Relaxed structures from a DFT study of Al(N(CH3)2)F adsorbed on Al/Co-terminated CoAl(110)

They can include metastable forms and reference structures, such as a clean host or a free molecule. Learned potentials proposed many of the starting structures, and made any amorphous part.

A slab (Al33C2Co32FH6N), relaxed in rev-vdW-DF2 with the first 32 atoms held:
75
Lattice="9.8332 0 0 -3.2777 9.2708 0 0 0 25" pbc="T T F"
Al 0 0 6
Co 2.458 0 6
Al 4.917 0 6
Co 7.375 0 6
Co -0.819 2.318 6
Al 1.639 2.318 6
Co 4.097 2.318 6
Al 6.555 2.318 6
Al -1.639 4.635 6
Co 0.819 4.635 6
Al 3.278 4.635 6
Co 5.736 4.635 6
Co -2.458 6.953 6
Al 0 6.953 6
Co 2.458 6.953 6
Al 4.917 6.953 6
Co 0.819 1.159 8.007
Al 3.278 1.159 8.007
Co 5.736 1.159 8.007
Al 8.194 1.159 8.007
Al 0 3.477 8.007
Co 2.458 3.477 8.007
Al 4.917 3.477 8.007
Co 7.375 3.477 8.007
Co -0.819 5.794 8.007
Al 1.639 5.794 8.007
Co 4.097 5.794 8.007
Al 6.555 5.794 8.007
Al -1.639 8.112 8.007
Co 0.819 8.112 8.007
Al 3.278 8.112 8.007
Co 5.736 8.112 8.007
Co 7.365 0.001 9.997
Al 9.827 0.004 10.027
Co -0.823 2.327 9.997
Al 1.643 2.317 9.993
Co 4.103 2.313 9.998
Al 6.557 2.316 10.02
Al -1.638 4.64 10.025
Co 0.822 4.633 9.99
Al 3.286 4.629 10.014
Co 5.742 4.631 9.998
Al 4.919 6.95 9.993
Co -2.446 6.971 10.026
Al 0 6.953 10.018
Co 2.461 6.952 9.99
Co -0.832 9.253 10.026
Al 1.635 9.268 10.025
Co 0.821 1.218 11.913
Co 5.742 1.16 11.948
Co 2.456 3.441 11.923
Co 7.375 3.471 11.948
Co 4.129 5.808 11.923
Co 5.68 8.09 11.913
Co -0.789 5.831 11.965
Co 0.795 8.072 11.965
Al 3.289 1.124 12.122
Al 8.205 1.151 12.129
Al 4.911 3.481 12.139
Al 1.688 5.759 12.074
Al 6.592 5.795 12.122
Al -0.007 3.522 12.165
Al 3.232 8.103 12.165
Al -1.752 8.191 12.444
Al 0.009 6.95 14.006
N -1.519 8.026 14.493
H 2.923 0.52 14.77
H 7.051 6.33 14.768
C 2.056 0.01 15.216
H 1.194 0.7 15.173
C 7.234 7.319 15.215
H 6.293 7.895 15.171
F 0.8 6.389 15.374
H -2.32 7.168 16.271
H -0.985 9.07 16.272

A slab (Al33C2Co32FH6N), relaxed in rev-vdW-DF2 with the first 32 atoms held:
75
Lattice="9.8332 0 0 -3.2777 9.2708 0 0 0 25" pbc="T T F"
Al 0 0 6
Co 2.458 0 6
Al 4.917 0 6
Co 7.375 0 6
Co -0.819 2.318 6
Al 1.639 2.318 6
Co 4.097 2.318 6
Al 6.555 2.318 6
Al -1.639 4.635 6
Co 0.819 4.635 6
Al 3.278 4.635 6
Co 5.736 4.635 6
Co -2.458 6.953 6
Al 0 6.953 6
Co 2.458 6.953 6
Al 4.917 6.953 6
Co 0.819 1.159 8.007
Al 3.278 1.159 8.007
Co 5.736 1.159 8.007
Al 8.194 1.159 8.007
Al 0 3.477 8.007
Co 2.458 3.477 8.007
Al 4.917 3.477 8.007
Co 7.375 3.477 8.007
Co -0.819 5.794 8.007
Al 1.639 5.794 8.007
Co 4.097 5.794 8.007
Al 6.555 5.794 8.007
Al -1.639 8.112 8.007
Co 0.819 8.112 8.007
Al 3.278 8.112 8.007
Co 5.736 8.112 8.007
Co 7.365 0.001 9.997
Al 9.827 0.004 10.027
Co -0.823 2.327 9.997
Al 1.643 2.317 9.993
Co 4.103 2.313 9.998
Al 6.557 2.317 10.019
Al -1.638 4.64 10.025
Co 0.821 4.633 9.991
Al 3.286 4.629 10.015
Co 5.742 4.631 9.998
Al 4.918 6.95 9.993
Co -2.447 6.971 10.026
Al 0 6.953 10.019
Co 2.461 6.952 9.991
Co -0.832 9.254 10.026
Al 1.635 9.268 10.025
Co 0.821 1.218 11.913
Co 5.742 1.161 11.948
Co 2.456 3.442 11.923
Co 7.375 3.471 11.948
Co 4.129 5.808 11.923
Co 5.679 8.09 11.913
Co -0.79 5.831 11.965
Co 0.794 8.072 11.966
Al 3.289 1.124 12.122
Al 8.205 1.151 12.129
Al 4.91 3.481 12.139
Al 1.687 5.76 12.075
Al 6.591 5.795 12.121
Al -0.007 3.522 12.165
Al 3.231 8.103 12.166
Al -1.753 8.191 12.44
Al 0.012 6.957 14.006
N -1.523 8.026 14.491
H 2.91 0.526 14.769
H 7.059 6.321 14.768
C 2.042 0.013 15.212
H 1.178 0.699 15.165
C 7.232 7.314 15.21
H 6.286 7.881 15.161
F 0.798 6.394 15.377
H -2.326 7.171 16.269
H -1.003 9.075 16.27

A slab (Al33C2Co32FH6N), relaxed in rev-vdW-DF2 with the first 32 atoms held:
75
Lattice="9.8332 0 0 -3.2777 9.2708 0 0 0 25" pbc="T T F"
Al 0 0 6
Co 2.458 0 6
Al 4.917 0 6
Co 7.375 0 6
Co -0.819 2.318 6
Al 1.639 2.318 6
Co 4.097 2.318 6
Al 6.555 2.318 6
Al -1.639 4.635 6
Co 0.819 4.635 6
Al 3.278 4.635 6
Co 5.736 4.635 6
Co -2.458 6.953 6
Al 0 6.953 6
Co 2.458 6.953 6
Al 4.917 6.953 6
Co 0.819 1.159 8.007
Al 3.278 1.159 8.007
Co 5.736 1.159 8.007
Al 8.194 1.159 8.007
Al 0 3.477 8.007
Co 2.458 3.477 8.007
Al 4.917 3.477 8.007
Co 7.375 3.477 8.007
Co -0.819 5.794 8.007
Al 1.639 5.794 8.007
Co 4.097 5.794 8.007
Al 6.555 5.794 8.007
Al -1.639 8.112 8.007
Co 0.819 8.112 8.007
Al 3.278 8.112 8.007
Co 5.736 8.112 8.007
Co 7.368 0.006 9.988
Al 9.827 0.002 10.014
Co -0.819 2.319 9.998
Al 1.639 2.321 10.008
Co 4.105 2.313 9.988
Al 6.557 2.32 10.016
Co 0.808 4.638 9.99
Al 3.282 4.631 10.014
Co 5.737 4.636 9.998
Al 8.188 4.627 10.017
Co -2.452 6.943 9.991
Co 2.444 6.966 10.008
Al 4.92 6.954 10.008
Co -0.802 9.261 10.008
Al 0.01 6.967 10.057
Al 1.636 9.266 10.062
Co 0.83 1.174 11.932
Co 2.462 3.456 11.93
Co 7.37 3.469 11.944
Co 4.108 5.809 11.932
Co 5.715 8.109 11.93
Co 5.759 1.191 11.953
Al 1.658 5.742 12.049
Co -0.819 5.794 11.973
Al -1.695 8.113 12.049
Al 3.286 1.175 12.083
Al 8.214 1.16 12.142
Al 4.911 3.496 12.142
Al 3.29 8.125 12.083
Al 0.002 3.491 12.158
Al 6.568 5.801 12.158
Co 0.82 8.113 12.21
Al -0.355 6.45 14.088
N 0.741 7.998 14.317
H 2.351 0.038 14.612
H 2.535 6.866 14.608
H 3.946 0.771 14.942
H 2.691 8.613 14.943
C 2.015 7.742 15.026
C 0.075 9.113 15.027
F -0.761 5.875 15.608
H 1.822 7.554 16.097
H -0.036 8.869 16.099

A slab (Al33C2Co32FH6N), relaxed in rev-vdW-DF2 with the first 32 atoms held:
75
Lattice="9.8332 0 0 -3.2777 9.2708 0 0 0 25" pbc="T T F"
Al 0 0 6
Co 2.458 0 6
Al 4.917 0 6
Co 7.375 0 6
Co -0.819 2.318 6
Al 1.639 2.318 6
Co 4.097 2.318 6
Al 6.555 2.318 6
Al -1.639 4.635 6
Co 0.819 4.635 6
Al 3.278 4.635 6
Co 5.736 4.635 6
Co -2.458 6.953 6
Al 0 6.953 6
Co 2.458 6.953 6
Al 4.917 6.953 6
Co 0.819 1.159 8.007
Al 3.278 1.159 8.007
Co 5.736 1.159 8.007
Al 8.194 1.159 8.007
Al 0 3.477 8.007
Co 2.458 3.477 8.007
Al 4.917 3.477 8.007
Co 7.375 3.477 8.007
Co -0.819 5.794 8.007
Al 1.639 5.794 8.007
Co 4.097 5.794 8.007
Al 6.555 5.794 8.007
Al -1.639 8.112 8.007
Co 0.819 8.112 8.007
Al 3.278 8.112 8.007
Co 5.736 8.112 8.007
Al 0.001 0.004 10.025
Co -0.807 2.336 10.027
Al 1.639 2.318 10.019
Co 4.1 2.317 9.991
Al 6.557 2.314 9.993
Co 0.807 4.618 10.026
Al 3.274 4.633 10.025
Co 5.726 4.636 9.997
Al 8.188 4.64 10.027
Co 2.464 6.949 9.998
Co -2.462 6.962 9.997
Al 0.004 6.953 9.993
Al 4.918 6.952 10.02
Co -0.818 9.268 9.991
Al 1.647 9.265 10.014
Co 4.103 9.267 9.998
Co 5.768 1.172 11.923
Co 7.319 3.455 11.913
Co 4.103 5.796 11.948
Co -0.818 5.855 11.913
Co 0.817 8.078 11.923
Co 5.736 8.106 11.948
Co 0.848 1.196 11.966
Co 2.433 3.437 11.965
Al 3.326 1.125 12.075
Al 8.23 1.16 12.122
Al 1.65 5.76 12.121
Al 6.566 5.787 12.129
Al 3.271 8.116 12.139
Al 4.871 3.468 12.165
Al -1.646 8.158 12.166
Al -0.112 3.557 12.44
Al 1.644 2.314 14.006
N 0.118 3.396 14.49
H 8.68 1.706 14.768
H 1.295 5.153 14.767
C 8.866 2.697 15.211
H 7.926 3.276 15.162
C 0.42 4.652 15.209
H -0.436 5.348 15.158
F 2.434 1.756 15.377
H -0.693 2.55 16.269
H 0.647 4.444 16.268

A slab (Al33C2Co32FH6N), relaxed in rev-vdW-DF2 with the first 32 atoms held:
75
Lattice="9.8332 0 0 -3.2777 9.2708 0 0 0 25" pbc="T T F"
Al 0 0 6
Co 2.458 0 6
Al 4.917 0 6
Co 7.375 0 6
Co -0.819 2.318 6
Al 1.639 2.318 6
Co 4.097 2.318 6
Al 6.555 2.318 6
Al -1.639 4.635 6
Co 0.819 4.635 6
Al 3.278 4.635 6
Co 5.736 4.635 6
Co -2.458 6.953 6
Al 0 6.953 6
Co 2.458 6.953 6
Al 4.917 6.953 6
Co 0.819 1.159 8.007
Al 3.278 1.159 8.007
Co 5.736 1.159 8.007
Al 8.194 1.159 8.007
Al 0 3.477 8.007
Co 2.458 3.477 8.007
Al 4.917 3.477 8.007
Co 7.375 3.477 8.007
Co -0.819 5.794 8.007
Al 1.639 5.794 8.007
Co 4.097 5.794 8.007
Al 6.555 5.794 8.007
Al -1.639 8.112 8.007
Co 0.819 8.112 8.007
Al 3.278 8.112 8.007
Co 5.736 8.112 8.007
Co 2.465 0.011 10.023
Al 4.914 0.001 10.014
Co 7.377 0 9.99
Al 1.632 2.323 10.025
Co 4.089 2.308 10.023
Al 6.552 2.317 10.028
Co 9.006 2.318 9.996
Al -1.638 4.635 10.017
Co 0.816 4.643 9.996
Al 3.282 4.636 9.996
Co 5.741 4.63 10.001
Al 4.925 6.947 10.016
Co -2.452 6.951 10
Al 0 6.957 10.028
Co 2.459 6.951 9.99
Al 6.556 9.267 9.995
Co 0.764 1.134 11.917
Co 2.463 3.537 11.916
Co 7.384 3.485 11.947
Co -0.824 5.784 11.947
Co 4.091 5.762 11.928
Co 5.764 8.129 11.927
Co 5.711 1.117 11.962
Co 0.85 8.15 11.965
Al 0.013 3.467 12.132
Al 6.545 5.802 12.139
Al 3.322 8.081 12.066
Al 8.152 1.155 12.159
Al 4.931 3.448 12.151
Al 1.628 5.835 12.159
Al -1.609 8.108 12.151
Al 3.177 1.231 12.289
Al 4.863 0.039 14.002
F 3.406 1.075 14.253
H 3.805 7.692 14.883
N 2.208 8.866 15.624
C 3.364 8.018 15.839
H 3.097 7.107 16.41
H 4.154 8.548 16.407
H 4.005 0.671 16.677
C 4.88 0.036 16.869
H 5.6 0.615 17.48
H 1.275 8.443 17.481
